Relaxed structures: I-42d MgGeP2(110) on Fm-3m SnTe(110)

2 cells of MgGeP2(110) on 3 of SnTe(110), with [1-10] along [1-1-2]; the film is strained by +3.7% and −4.5% in the plane and −0.3% along its normal. The learned potential PET-MAD placed the film on the substrate, for up to three pairs of terminations. DFT then relaxed up to 6 Å on each side of the interface, with the rest of the substrate held and the rest of the film rigid, and the same atoms of each slab alone.

The interface (18 Ge, 18 Mg, 36 P, 30 Sn and 30 Te atoms), relaxed in r2SCAN+rVV10:
132
Lattice="4.4811 6.3372 0 -8.9622 6.3372 0 0 0 53.76" pbc="T T F"
Te -6.725 6.263 7.248
Te -2.244 6.263 7.248
Te 2.237 6.263 7.248
Sn -2.241 3.332 7.344
Sn 2.24 3.332 7.344
Sn -2.241 9.669 7.344
Sn -4.478 6.334 9.281
Sn 0.003 6.334 9.281
Sn -4.478 12.671 9.281
Te -0.003 3.12 9.355
Te -4.484 9.457 9.355
Te -0.003 9.457 9.355
Sn -2.24 3.169 11.733
Sn 2.241 3.169 11.733
Te -6.722 6.337 11.733
Te -2.24 6.337 11.733
Te 2.24 6.337 11.733
Sn -2.24 9.506 11.733
Sn 0 0 13.973
Te -4.481 3.169 13.973
Te 0 3.169 13.973
Sn -4.481 6.337 13.973
Sn 0 6.337 13.973
Te -4.481 9.506 13.973
Sn -2.24 3.169 16.214
Sn 2.24 3.169 16.214
Te -6.722 6.337 16.214
Te -2.24 6.337 16.214
Te 2.24 6.337 16.214
Sn -2.24 9.506 16.214
Sn 0 0 18.454
Te -4.481 3.169 18.454
Te 0 3.169 18.454
Sn -4.481 6.337 18.454
Sn 0 6.337 18.454
Te -4.481 9.506 18.454
Sn -2.24 3.169 20.695
Sn 2.241 3.169 20.695
Te -6.722 6.337 20.695
Te -2.24 6.337 20.695
Te 2.24 6.337 20.695
Sn -2.24 9.506 20.695
Te -4.468 9.506 22.776
Sn -4.455 12.61 22.92
Te 0.051 3.164 22.995
Sn -4.492 6.344 22.994
Sn 0.014 6.37 23.049
Te -0.08 9.512 22.957
Te -2.321 6.352 25.032
Te -6.746 6.331 25.116
Sn -2.231 3.139 25.206
Sn -6.726 9.469 25.163
Te 2.274 6.344 25.388
Sn -2.289 9.51 25.378
Te 0.124 3.114 27.156
Sn -4.555 6.271 27.373
Sn 0 6.376 27.373
Te -0.085 9.483 27.397
Te -4.632 9.631 27.745
Sn -8.592 6.507 27.925
P -6.296 6.265 29.445
P 0.889 6.174 29.766
Mg -1.436 10.144 29.841
Ge 3 7.042 29.942
P -1.784 3.012 29.959
Mg 0.61 3.731 29.982
Ge -3.855 6.751 29.957
P -3.77 9.109 30.08
P 4.029 6.107 31.84
Mg -7.018 6.787 31.841
Mg -0.391 6.876 31.826
P -2.765 6.033 31.871
Ge -4.963 10.148 31.907
P 1.852 2.953 32.022
Ge -2.671 3.704 31.953
P -0.42 9.379 32.028
P -1.529 2.983 33.85
P -3.79 9.364 33.774
Ge 0.672 3.689 33.928
Ge -1.577 10.038 33.938
P 0.572 6.013 34.027
Mg 2.929 6.836 33.966
Mg -3.784 6.883 33.988
P -6.11 6.01 34.068
P 1.717 2.84 35.839
P -0.523 9.178 35.839
Mg -2.656 3.671 35.965
Ge -7.17 6.866 35.965
Ge -0.448 6.866 35.965
Mg -4.897 10.008 35.965
P -2.65 6.164 36.095
P 4.072 6.164 36.095
P -6.013 6.164 37.862
P 0.709 6.164 37.862
Mg 0.705 3.673 37.994
Ge -3.811 6.865 37.991
Ge 2.911 6.865 37.991
Mg -1.535 10.01 37.994
P -1.642 2.839 38.118
P -3.883 9.176 38.118
P -2.764 6.009 39.891
P 3.958 6.009 39.891
Ge -2.689 3.697 40.017
Mg -7.137 6.84 40.016
Mg -0.415 6.84 40.016
Ge -4.929 10.034 40.017
P 1.831 2.995 40.147
P -0.409 9.332 40.147
P -1.54 3.009 41.947
P -3.781 9.346 41.947
Ge 0.668 3.72 42.027
Mg -3.784 6.835 42.033
Mg 2.937 6.835 42.033
Ge -1.573 10.057 42.027
P -6.146 6.031 42.183
P 0.576 6.031 42.183
P 1.753 2.854 43.898
P -0.487 9.191 43.898
Ge -7.216 6.881 44.097
Ge -0.495 6.881 44.097
Mg -2.614 3.656 44.188
P -2.695 6.145 44.229
P 4.026 6.145 44.229
Mg -4.855 9.993 44.188
Ge -4.096 7.283 45.653
Ge 2.625 7.283 45.653
Mg 0.48 3.852 45.795
Mg -1.761 10.19 45.795
P -6.148 6.358 46.103
P 0.574 6.358 46.103
P -1.707 2.955 46.49
P -3.948 9.293 46.49

The strained slab of I-42d MgGeP2(110) alone (18 Ge, 18 Mg and 36 P atoms), relaxed in r2SCAN+rVV10:
72
Lattice="4.4811 6.3372 0 -8.9622 6.3372 0 0 0 30.24" pbc="T T F"
P -6.165 6.195 6.616
P 0.556 6.196 6.616
P -1.893 2.895 7.011
P -4.133 9.232 7.011
Mg 0.445 3.813 7.304
Mg -1.796 10.15 7.304
Ge -4.31 6.98 7.448
Ge 2.411 6.98 7.448
P -2.763 6.051 8.871
P 3.959 6.051 8.87
Mg -7.101 6.823 8.926
Mg -0.379 6.823 8.927
Ge -2.73 3.723 9.015
Ge -4.971 10.06 9.015
P 1.803 2.968 9.206
P -0.437 9.305 9.206
P -1.581 3.007 10.937
P -3.822 9.344 10.937
Ge 0.63 3.691 11.085
Mg -3.788 6.848 11.074
Mg 2.934 6.848 11.074
Ge -1.611 10.028 11.085
P -6.159 6.011 11.162
P 0.563 6.011 11.162
P 1.697 2.838 12.968
P -0.544 9.175 12.968
Mg -2.676 3.669 13.094
Ge -7.19 6.863 13.094
Ge -0.468 6.863 13.094
Mg -4.917 10.006 13.094
P -2.67 6.161 13.224
P 4.052 6.162 13.224
P -6.033 6.162 14.992
P 0.689 6.162 14.992
Mg 0.685 3.671 15.123
Ge -3.831 6.862 15.12
Ge 2.89 6.862 15.12
Mg -1.556 10.008 15.123
P -1.663 2.836 15.247
P -3.903 9.174 15.247
P -2.784 6.007 17.02
P 3.937 6.007 17.02
Ge -2.709 3.695 17.146
Mg -7.157 6.838 17.145
Mg -0.436 6.838 17.145
Ge -4.949 10.032 17.146
P 1.811 2.993 17.276
P -0.429 9.33 17.276
P -1.56 3.006 19.076
P -3.801 9.343 19.076
Ge 0.647 3.718 19.156
Mg -3.805 6.832 19.162
Mg 2.917 6.832 19.162
Ge -1.593 10.055 19.156
P -6.166 6.029 19.312
P 0.555 6.029 19.312
P 1.733 2.852 21.027
P -0.508 9.189 21.027
Ge -7.237 6.879 21.226
Ge -0.515 6.879 21.226
Mg -2.635 3.654 21.317
Mg -4.875 9.991 21.317
P -2.715 6.142 21.358
P 4.006 6.142 21.358
Ge -4.117 7.281 22.782
Ge 2.605 7.281 22.782
Mg 0.46 3.85 22.924
Mg -1.781 10.187 22.924
P -6.168 6.356 23.232
P 0.554 6.356 23.232
P -1.727 2.953 23.619
P -3.968 9.29 23.619
